Relaxed structures from a DFT study of the etch step (*Ge)2SiCl2 + HCl(g) → (*Ge)SiCl3 + *GeH (HCl breaking the Si-Ge back bond; once the site has reacted with 1 HCl) on Si0.5Ge0.5(100)-(2×1), with one Cl on each dimer atom

They can include metastable forms, forms that only their symmetry keeps from distorting, and reference structures, such as a clean host or a free molecule. Many lattices were held, and may come from another functional. Learned potentials proposed many of the starting structures, and made any amorphous part.

A slab (9 Cl, 28 Ge, 17 H and 28 Si atoms), relaxed in r2SCAN+rVV10 with the first 32 atoms held:
82
Lattice="11.0667 0 0 0 11.0667 0 0 0 25" pbc="T T F"
H 3.596 0.844 6.008
H 9.13 0.837 6.005
H 4.705 1.918 6.013
H 10.255 1.961 6.027
H 0.814 3.578 6.035
H 6.37 3.603 6.013
H 1.926 4.693 6.019
H 7.489 4.716 6.039
H 9.122 6.337 6.039
H 3.593 6.367 6
H 4.722 7.495 6.027
H 10.248 7.492 6.04
H 0.82 9.111 6.042
H 6.348 9.117 6.04
H 1.931 10.231 6.012
H 7.464 10.232 6.009
Ge 2.767 0 6.954
Ge 8.3 0 6.954
Si 0 2.767 6.954
Ge 5.533 2.767 6.954
Ge 2.767 5.533 6.954
Si 8.3 5.533 6.954
Si 0 8.3 6.954
Si 5.533 8.3 6.954
Si 1.383 1.383 8.337
Ge 6.917 1.383 8.337
Si 4.15 4.15 8.337
Ge 9.683 4.15 8.337
Si 1.383 6.917 8.337
Si 6.917 6.917 8.337
Ge 4.15 9.683 8.337
Ge 9.683 9.683 8.337
Si 2.72 2.81 9.675
Si 0.054 5.511 9.71
Ge 5.548 5.52 9.719
Ge 2.742 8.277 9.737
Si 8.258 8.299 9.684
Si 5.541 11.053 9.713
Ge 0.014 0.033 9.76
Ge 8.333 2.757 9.781
Ge 4.111 1.389 11
Ge 9.661 6.9 11.001
Si 1.367 4.127 11.147
Si 6.956 4.177 11.091
Si 1.391 9.682 11.089
Si 9.753 1.434 11.19
Ge 4.132 6.883 11.185
Ge 6.901 9.666 11.153
Ge 5.537 2.79 12.381
Si 8.292 5.565 12.421
Ge 11.036 8.301 12.422
Si 2.76 11.05 12.384
Ge 8.36 0.049 12.542
Si 0.048 2.768 12.603
Ge 2.724 5.481 12.643
Si 5.484 8.282 12.569
Si 6.868 6.848 13.812
Si 4.096 9.727 13.811
Si 1.475 1.299 13.868
Ge 6.875 1.42 13.892
Ge 9.651 4.236 13.913
Si 9.776 9.739 13.856
Ge 4.217 4.062 13.997
Ge 1.285 6.963 13.993
H 9.62 6.976 15.015
Ge 8.52 8.087 14.987
Si 5.124 0.334 15.055
Ge 3.403 2.04 15.148
Ge 2.253 8.892 15.127
Si 0.489 10.631 15.107
Ge 7.758 3.315 15.161
Si 6.034 5.09 15.158
Si 11.017 5.549 15.401
Cl 1.317 4.123 16.015
Cl 5.644 10.849 16.947
Cl 11.025 0.089 17.01
Cl 8.064 8.542 17.032
Cl 5.582 5.651 17.07
Cl 8.279 2.823 17.205
Cl 2.769 8.417 17.178
Cl 3.193 2.132 17.318
Cl 10.384 6.126 17.265

A slab (10 Cl, 28 Ge, 18 H and 28 Si atoms), relaxed in r2SCAN+rVV10 with the first 32 atoms held:
84
Lattice="11.0667 0 0 0 11.0667 0 0 0 27.5" pbc="T T F"
H 3.596 0.844 6.008
H 9.13 0.837 6.005
H 4.705 1.918 6.013
H 10.255 1.961 6.027
H 0.814 3.578 6.035
H 6.37 3.603 6.013
H 1.926 4.693 6.019
H 7.489 4.716 6.039
H 9.122 6.337 6.039
H 3.593 6.367 6
H 4.722 7.495 6.027
H 10.248 7.492 6.04
H 0.82 9.111 6.042
H 6.348 9.117 6.04
H 1.931 10.231 6.012
H 7.464 10.232 6.009
Ge 2.767 0 6.954
Ge 8.3 0 6.954
Si 0 2.767 6.954
Ge 5.533 2.767 6.954
Ge 2.767 5.533 6.954
Si 8.3 5.533 6.954
Si 0 8.3 6.954
Si 5.533 8.3 6.954
Si 1.383 1.383 8.337
Ge 6.917 1.383 8.337
Si 4.15 4.15 8.337
Ge 9.683 4.15 8.337
Si 1.383 6.917 8.337
Si 6.917 6.917 8.337
Ge 4.15 9.683 8.337
Ge 9.683 9.683 8.337
Si 2.719 2.811 9.673
Si 0.054 5.51 9.709
Ge 5.545 5.522 9.719
Ge 2.744 8.276 9.736
Si 8.259 8.296 9.682
Si 5.544 11.05 9.71
Ge 0.015 0.032 9.758
Ge 8.335 2.756 9.78
Ge 4.108 1.383 10.99
Ge 9.66 6.897 11.001
Si 1.366 4.125 11.146
Si 6.955 4.174 11.087
Si 1.391 9.679 11.087
Ge 6.901 9.659 11.149
Si 9.753 1.431 11.186
Ge 4.129 6.88 11.187
Ge 5.532 2.784 12.371
Si 8.293 5.559 12.42
Ge 11.037 8.3 12.421
Si 2.762 11.046 12.38
Ge 8.362 0.043 12.536
Si 0.05 2.763 12.598
Ge 2.72 5.478 12.644
Si 5.485 8.276 12.569
Si 6.869 6.84 13.812
Si 4.094 9.722 13.808
Si 1.478 1.294 13.862
Ge 6.869 1.412 13.877
Ge 9.653 4.225 13.905
Si 9.78 9.741 13.854
Ge 4.213 4.049 13.991
Ge 1.281 6.962 13.995
H 9.637 6.973 15.006
Ge 8.525 8.085 14.985
Si 5.124 0.328 15.052
Ge 3.403 2.033 15.15
Ge 7.754 3.31 15.141
Ge 2.25 8.891 15.127
Si 0.49 10.635 15.109
Si 6.027 5.083 15.154
Si 11.009 5.541 15.39
Cl 1.335 4.136 16.003
Cl 5.653 10.847 16.941
Cl 11.043 0.112 17.01
Cl 8.082 8.536 17.038
Cl 5.576 5.638 17.067
Cl 8.262 2.796 17.193
Cl 2.773 8.413 17.173
Cl 3.192 2.133 17.313
Cl 10.333 6.06 17.258
H 10.556 3.199 18.427
Cl 0.13 2.987 19.517

A slab (10 Cl, 28 Ge, 18 H and 28 Si atoms), relaxed in r2SCAN+rVV10 with the first 32 atoms held:
84
Lattice="11.0667 0 0 0 11.0667 0 0 0 27.5" pbc="T T F"
H 3.596 0.844 6.008
H 9.13 0.837 6.005
H 4.705 1.918 6.013
H 10.255 1.961 6.027
H 0.814 3.578 6.035
H 6.37 3.603 6.013
H 1.926 4.693 6.019
H 7.489 4.716 6.039
H 9.122 6.337 6.039
H 3.593 6.367 6
H 4.722 7.495 6.027
H 10.248 7.492 6.04
H 0.82 9.111 6.042
H 6.348 9.117 6.04
H 1.931 10.231 6.012
H 7.464 10.232 6.009
Ge 2.767 0 6.954
Ge 8.3 0 6.954
Si 0 2.767 6.954
Ge 5.533 2.767 6.954
Ge 2.767 5.533 6.954
Si 8.3 5.533 6.954
Si 0 8.3 6.954
Si 5.533 8.3 6.954
Si 1.383 1.383 8.337
Ge 6.917 1.383 8.337
Si 4.15 4.15 8.337
Ge 9.683 4.15 8.337
Si 1.383 6.917 8.337
Si 6.917 6.917 8.337
Ge 4.15 9.683 8.337
Ge 9.683 9.683 8.337
Si 2.729 2.821 9.656
Si 0.062 5.517 9.702
Ge 5.522 5.54 9.724
Ge 2.738 8.28 9.747
Si 8.27 8.298 9.684
Si 5.543 11.059 9.71
Ge 0.021 0 9.77
Ge 8.321 2.75 9.778
Ge 4.106 1.404 10.983
Ge 9.668 6.889 11.008
Si 1.39 4.138 11.119
Si 6.928 4.179 11.065
Si 1.392 9.649 11.142
Ge 6.899 9.662 11.141
Si 9.731 1.394 11.164
Ge 4.123 6.915 11.223
Si 2.771 0.012 12.371
Ge 5.508 2.824 12.381
Si 8.288 5.513 12.388
Si 0.015 2.773 12.484
Ge 11.036 8.243 12.515
Si 5.502 8.319 12.594
Ge 8.365 11.064 12.558
Ge 2.705 5.514 12.687
Ge 10.129 4.644 13.702
Si 1.417 1.343 13.773
Ge 6.86 1.424 13.849
Si 6.943 6.876 13.778
Si 4.144 9.829 13.819
Si 9.759 9.679 13.916
Ge 4.211 4.123 14.031
Ge 1.293 6.925 14.177
H 9.191 3.751 14.859
Si 5.059 0.495 15.102
Ge 3.258 2.148 15.116
Si 6.08 5.171 15.138
Ge 8.549 8.02 15.123
Ge 2.302 9.033 15.118
Si 0.469 10.692 15.062
Ge 7.637 3.286 15.205
H 9.509 6.886 15.536
Si 0.906 6.099 16.424
Cl 10.957 0.21 16.94
Cl 10.96 4.381 16.852
Cl 2.824 5.75 17.004
Cl 7.75 8.809 16.967
Cl 5.573 0.224 17.053
Cl 5.978 5.726 17.106
Cl 2.776 2.345 17.219
Cl 3.027 9.108 17.174
Cl 8.01 2.755 17.265
Cl 0.096 7.542 17.614

A slab (10 Cl, 28 Ge, 18 H and 28 Si atoms), relaxed in r2SCAN+rVV10 with the first 32 atoms held:
84
Lattice="11.0667 0 0 0 11.0667 0 0 0 27.5" pbc="T T F"
H 3.596 0.844 6.008
H 9.13 0.837 6.005
H 4.705 1.918 6.013
H 10.255 1.961 6.027
H 0.814 3.578 6.035
H 6.37 3.603 6.013
H 1.926 4.693 6.019
H 7.489 4.716 6.039
H 9.122 6.337 6.039
H 3.593 6.367 6
H 4.722 7.495 6.027
H 10.248 7.492 6.04
H 0.82 9.111 6.042
H 6.348 9.117 6.04
H 1.931 10.231 6.012
H 7.464 10.232 6.009
Ge 2.767 0 6.954
Ge 8.3 0 6.954
Si 0 2.767 6.954
Ge 5.533 2.767 6.954
Ge 2.767 5.533 6.954
Si 8.3 5.533 6.954
Si 0 8.3 6.954
Si 5.533 8.3 6.954
Si 1.383 1.383 8.337
Ge 6.917 1.383 8.337
Si 4.15 4.15 8.337
Ge 9.683 4.15 8.337
Si 1.383 6.917 8.337
Si 6.917 6.917 8.337
Ge 4.15 9.683 8.337
Ge 9.683 9.683 8.337
Si 2.719 2.811 9.673
Si 0.053 5.511 9.709
Ge 5.545 5.522 9.719
Ge 2.743 8.277 9.736
Si 8.258 8.298 9.681
Si 5.543 11.051 9.71
Ge 0.014 0.032 9.759
Ge 8.335 2.756 9.78
Ge 4.108 1.383 10.99
Ge 9.659 6.898 11
Si 1.366 4.126 11.145
Si 6.953 4.174 11.087
Si 1.39 9.679 11.088
Ge 6.902 9.663 11.149
Si 9.753 1.432 11.189
Ge 4.132 6.885 11.185
Ge 5.536 2.779 12.372
Si 8.29 5.56 12.415
Ge 11.038 8.296 12.423
Si 2.762 11.046 12.38
Ge 8.362 0.043 12.54
Si 0.048 2.767 12.6
Ge 2.722 5.481 12.638
Si 5.485 8.282 12.569
Si 6.867 6.841 13.806
Si 4.095 9.725 13.811
Si 1.474 1.293 13.861
Ge 6.874 1.415 13.886
Ge 9.65 4.235 13.903
Si 9.779 9.737 13.856
Ge 4.22 4.059 13.984
Ge 1.288 6.959 13.992
H 9.627 6.964 15.01
Ge 8.52 8.08 14.986
Si 5.125 0.33 15.057
Ge 3.405 2.04 15.134
Ge 7.758 3.315 15.148
Ge 2.254 8.886 15.129
Si 0.492 10.628 15.107
Si 6.032 5.086 15.151
Si 11.008 5.55 15.39
Cl 1.296 4.09 15.97
Cl 11.039 0.096 17.01
Cl 8.06 8.524 17.035
Cl 5.641 10.851 16.95
Cl 5.563 5.637 17.059
Cl 8.281 2.822 17.189
Cl 2.778 8.401 17.169
Cl 3.191 2.124 17.322
Cl 10.402 6.111 17.262
H 2.831 4.252 18.508
Cl 2.69 5.217 19.346

A slab (10 Cl, 28 Ge, 18 H and 28 Si atoms), relaxed in r2SCAN+rVV10 with the first 32 atoms held:
84
Lattice="11.0667 0 0 0 11.0667 0 0 0 27.5" pbc="T T F"
H 3.596 0.844 6.008
H 9.13 0.837 6.005
H 4.705 1.918 6.013
H 10.255 1.961 6.027
H 0.814 3.578 6.035
H 6.37 3.603 6.013
H 1.926 4.693 6.019
H 7.489 4.716 6.039
H 9.122 6.337 6.039
H 3.593 6.367 6
H 4.722 7.495 6.027
H 10.248 7.492 6.04
H 0.82 9.111 6.042
H 6.348 9.117 6.04
H 1.931 10.231 6.012
H 7.464 10.232 6.009
Ge 2.767 0 6.954
Ge 8.3 0 6.954
Si 0 2.767 6.954
Ge 5.533 2.767 6.954
Ge 2.767 5.533 6.954
Si 8.3 5.533 6.954
Si 0 8.3 6.954
Si 5.533 8.3 6.954
Si 1.383 1.383 8.337
Ge 6.917 1.383 8.337
Si 4.15 4.15 8.337
Ge 9.683 4.15 8.337
Si 1.383 6.917 8.337
Si 6.917 6.917 8.337
Ge 4.15 9.683 8.337
Ge 9.683 9.683 8.337
Si 2.719 2.811 9.673
Si 0.053 5.512 9.71
Ge 5.545 5.522 9.72
Ge 2.742 8.277 9.736
Si 8.258 8.298 9.681
Si 5.543 11.05 9.71
Ge 0.013 0.033 9.759
Ge 8.334 2.756 9.78
Ge 4.109 1.384 10.991
Ge 9.66 6.901 11
Si 1.366 4.126 11.145
Si 6.953 4.174 11.088
Si 1.391 9.681 11.087
Si 9.752 1.434 11.189
Ge 4.13 6.883 11.187
Ge 6.901 9.662 11.151
Ge 5.535 2.781 12.375
Si 8.291 5.562 12.415
Ge 11.037 8.301 12.422
Si 2.761 11.048 12.38
Ge 8.36 0.045 12.539
Si 0.049 2.768 12.6
Ge 2.722 5.478 12.641
Si 5.483 8.28 12.57
Si 6.864 6.838 13.808
Si 4.094 9.725 13.811
Si 1.474 1.294 13.861
Ge 6.873 1.414 13.888
Ge 9.648 4.234 13.902
Si 9.779 9.74 13.856
Ge 4.215 4.053 13.99
Ge 1.286 6.962 13.992
H 9.627 6.967 15.007
Ge 8.516 8.084 14.982
Si 5.122 0.331 15.057
Ge 3.399 2.036 15.145
Ge 2.25 8.891 15.128
Si 0.487 10.634 15.112
Ge 7.759 3.313 15.15
Si 6.029 5.083 15.155
Si 10.995 5.563 15.389
Cl 1.31 4.126 15.994
Cl 5.643 10.852 16.949
Cl 11.037 0.112 17.01
Cl 8.061 8.532 17.032
Cl 5.569 5.64 17.066
Cl 8.324 2.832 17.181
Cl 2.777 8.413 17.172
Cl 3.179 2.131 17.315
Cl 10.385 6.114 17.267
H 0.564 3.233 18.331
Cl 0.15 2.892 19.497

A slab (10 Cl, 28 Ge, 18 H and 28 Si atoms), relaxed in r2SCAN+rVV10 with the first 32 atoms held:
84
Lattice="11.0667 0 0 0 11.0667 0 0 0 27.5" pbc="T T F"
H 3.596 0.844 6.008
H 9.13 0.837 6.005
H 4.705 1.918 6.013
H 10.255 1.961 6.027
H 0.814 3.578 6.035
H 6.37 3.603 6.013
H 1.926 4.693 6.019
H 7.489 4.716 6.039
H 9.122 6.337 6.039
H 3.593 6.367 6
H 4.722 7.495 6.027
H 10.248 7.492 6.04
H 0.82 9.111 6.042
H 6.348 9.117 6.04
H 1.931 10.231 6.012
H 7.464 10.232 6.009
Ge 2.767 0 6.954
Ge 8.3 0 6.954
Si 0 2.767 6.954
Ge 5.533 2.767 6.954
Ge 2.767 5.533 6.954
Si 8.3 5.533 6.954
Si 0 8.3 6.954
Si 5.533 8.3 6.954
Si 1.383 1.383 8.337
Ge 6.917 1.383 8.337
Si 4.15 4.15 8.337
Ge 9.683 4.15 8.337
Si 1.383 6.917 8.337
Si 6.917 6.917 8.337
Ge 4.15 9.683 8.337
Ge 9.683 9.683 8.337
Si 2.725 2.823 9.664
Si 0.063 5.514 9.705
Ge 5.513 5.545 9.71
Ge 2.737 8.281 9.749
Si 8.273 8.297 9.685
Si 5.544 11.054 9.712
Ge 8.324 2.749 9.778
Ge 0.025 11.064 9.767
Ge 4.105 1.4 10.982
Si 6.9 4.172 11.04
Ge 9.682 6.895 11.006
Si 1.394 4.15 11.139
Si 1.389 9.645 11.149
Ge 6.905 9.657 11.145
Si 9.732 1.381 11.163
Ge 4.13 6.917 11.218
Si 8.234 5.556 12.324
Si 2.772 0.007 12.378
Ge 5.509 2.809 12.379
Si 0.053 2.735 12.487
Ge 11.045 8.236 12.53
Ge 8.356 0.001 12.565
Si 5.507 8.311 12.601
Ge 2.737 5.512 12.693
Ge 9.652 4.199 13.675
Si 1.442 1.329 13.817
Si 6.927 6.861 13.804
Si 4.161 9.833 13.822
Ge 6.889 1.456 13.856
Si 9.757 9.681 13.918
Ge 4.245 4.118 14.039
Ge 1.379 6.97 14.171
H 10.545 5.292 14.27
Si 5.107 0.492 15.09
Ge 3.304 2.144 15.135
Ge 7.858 3.324 15.079
Si 6.154 5.086 15.144
Ge 8.566 8.002 15.114
Ge 2.324 9.055 15.132
Si 0.465 10.679 15.084
H 9.565 6.886 15.474
Si 0.993 6.003 16.365
Cl 0.095 4.201 16.663
Cl 2.929 5.739 16.931
Cl 5.642 0.163 17.025
Cl 10.988 0.157 16.979
Cl 7.811 8.709 17.008
Cl 8.256 2.723 17.123
Cl 6.065 5.59 17.128
Cl 2.995 9.085 17.199
Cl 2.879 2.306 17.254
Cl 0.102 7.324 17.632

A slab (10 Cl, 28 Ge, 18 H and 28 Si atoms), relaxed in r2SCAN+rVV10 with the first 32 atoms held:
84
Lattice="11.0667 0 0 0 11.0667 0 0 0 27.5" pbc="T T F"
H 3.596 0.844 6.008
H 9.13 0.837 6.005
H 4.705 1.918 6.013
H 10.255 1.961 6.027
H 0.814 3.578 6.035
H 6.37 3.603 6.013
H 1.926 4.693 6.019
H 7.489 4.716 6.039
H 9.122 6.337 6.039
H 3.593 6.367 6
H 4.722 7.495 6.027
H 10.248 7.492 6.04
H 0.82 9.111 6.042
H 6.348 9.117 6.04
H 1.931 10.231 6.012
H 7.464 10.232 6.009
Ge 2.767 0 6.954
Ge 8.3 0 6.954
Si 0 2.767 6.954
Ge 5.533 2.767 6.954
Ge 2.767 5.533 6.954
Si 8.3 5.533 6.954
Si 0 8.3 6.954
Si 5.533 8.3 6.954
Si 1.383 1.383 8.337
Ge 6.917 1.383 8.337
Si 4.15 4.15 8.337
Ge 9.683 4.15 8.337
Si 1.383 6.917 8.337
Si 6.917 6.917 8.337
Ge 4.15 9.683 8.337
Ge 9.683 9.683 8.337
Ge 11.059 0.069 9.744
Si 2.705 2.803 9.663
Si 0.049 5.5 9.708
Ge 5.58 5.511 9.729
Ge 2.748 8.287 9.736
Si 8.258 8.282 9.684
Si 5.539 11.05 9.714
Ge 8.331 2.761 9.794
Ge 4.09 1.387 10.984
Ge 9.656 6.874 11.009
Si 1.394 9.745 11.035
Si 1.336 4.088 11.14
Si 6.993 4.18 11.15
Ge 6.909 9.659 11.144
Si 9.724 1.428 11.219
Ge 4.177 6.9 11.162
Ge 11.027 8.377 12.305
Si 2.738 0.005 12.396
Ge 5.504 2.783 12.363
Ge 2.747 5.463 12.52
Si 8.356 5.552 12.533
Ge 8.335 0.024 12.574
Si 5.526 8.284 12.585
Si 0.02 2.735 12.659
Ge 1.314 6.981 13.72
Si 4.075 9.714 13.783
Si 1.42 1.261 13.935
Ge 6.768 1.362 13.876
Ge 4.171 4.088 13.946
Si 6.917 6.862 13.869
Si 9.76 9.679 13.857
Ge 9.65 4.134 14.092
H 0.199 6.162 14.363
Ge 2.26 8.781 15.032
Si 4.99 0.351 15.083
Ge 3.317 2.129 15.15
Si 5.973 5.106 15.13
Ge 8.592 8.031 15.112
Si 0.501 10.485 15.11
Ge 7.58 3.239 15.169
H 9.683 6.995 15.433
Si 10.673 4.51 16.267
Cl 1.454 5.321 16.57
Cl 10.852 2.56 16.815
Cl 5.494 5.665 17.038
Cl 7.922 8.722 17.043
Cl 5.371 10.873 17.005
Cl 2.866 8.333 17.063
Cl 0.051 10.563 17.11
Cl 7.541 2.573 17.239
Cl 3.126 2.452 17.285
Cl 9.411 5.426 17.576

A slab (10 Cl, 28 Ge, 18 H and 28 Si atoms), relaxed in r2SCAN+rVV10 with the first 32 atoms held:
84
Lattice="11.0667 0 0 0 11.0667 0 0 0 27.5" pbc="T T F"
H 3.596 0.844 6.008
H 9.13 0.837 6.006
H 4.704 1.918 6.013
H 10.255 1.961 6.027
H 0.814 3.578 6.035
H 6.37 3.603 6.013
H 1.926 4.693 6.019
H 7.489 4.716 6.039
H 9.122 6.337 6.039
H 3.593 6.368 6
H 4.722 7.494 6.027
H 10.248 7.492 6.04
H 0.82 9.111 6.042
H 6.348 9.117 6.04
H 1.931 10.231 6.012
H 7.464 10.232 6.009
Ge 2.767 0 6.954
Ge 8.3 0 6.954
Si 0 2.767 6.954
Ge 5.533 2.767 6.954
Ge 2.767 5.533 6.954
Si 8.3 5.533 6.954
Si 0 8.3 6.954
Si 5.533 8.3 6.954
Si 1.383 1.383 8.337
Ge 6.917 1.383 8.337
Si 4.15 4.15 8.337
Ge 9.683 4.15 8.337
Si 1.383 6.917 8.337
Si 6.917 6.917 8.337
Ge 4.15 9.683 8.337
Ge 9.683 9.683 8.337
Si 2.724 2.823 9.664
Si 0.062 5.514 9.704
Ge 5.513 5.546 9.709
Ge 2.738 8.282 9.749
Si 8.273 8.297 9.686
Si 5.544 11.054 9.712
Ge 8.324 2.749 9.777
Ge 0.025 11.063 9.767
Ge 4.104 1.4 10.981
Si 6.901 4.172 11.039
Ge 9.682 6.895 11.008
Si 1.393 4.151 11.139
Si 1.391 9.646 11.149
Ge 6.905 9.657 11.144
Si 9.731 1.379 11.163
Ge 4.131 6.919 11.218
Si 8.237 5.553 12.326
Si 2.774 0.008 12.379
Ge 5.509 2.81 12.379
Si 0.053 2.734 12.486
Ge 11.047 8.237 12.53
Ge 8.356 0 12.566
Si 5.509 8.312 12.602
Ge 2.737 5.513 12.693
Ge 9.654 4.196 13.678
Si 1.442 1.33 13.817
Si 6.928 6.86 13.803
Si 4.167 9.838 13.823
Ge 6.888 1.457 13.857
Si 9.76 9.681 13.919
Ge 4.245 4.12 14.038
Ge 1.379 6.972 14.171
H 10.551 5.284 14.275
Si 5.107 0.499 15.097
Ge 3.302 2.149 15.132
Ge 7.858 3.323 15.08
Si 6.154 5.086 15.144
Ge 8.564 8.003 15.113
Ge 2.332 9.055 15.128
Si 0.471 10.676 15.084
H 9.556 6.886 15.488
Si 0.982 6.03 16.375
Cl 0.056 4.248 16.701
Cl 2.915 5.748 16.944
Cl 11.002 0.148 16.983
Cl 5.635 0.191 17.038
Cl 7.789 8.725 16.993
Cl 8.255 2.714 17.122
Cl 6.056 5.587 17.128
Cl 2.863 2.324 17.246
Cl 3.017 9.091 17.191
Cl 0.111 7.384 17.622
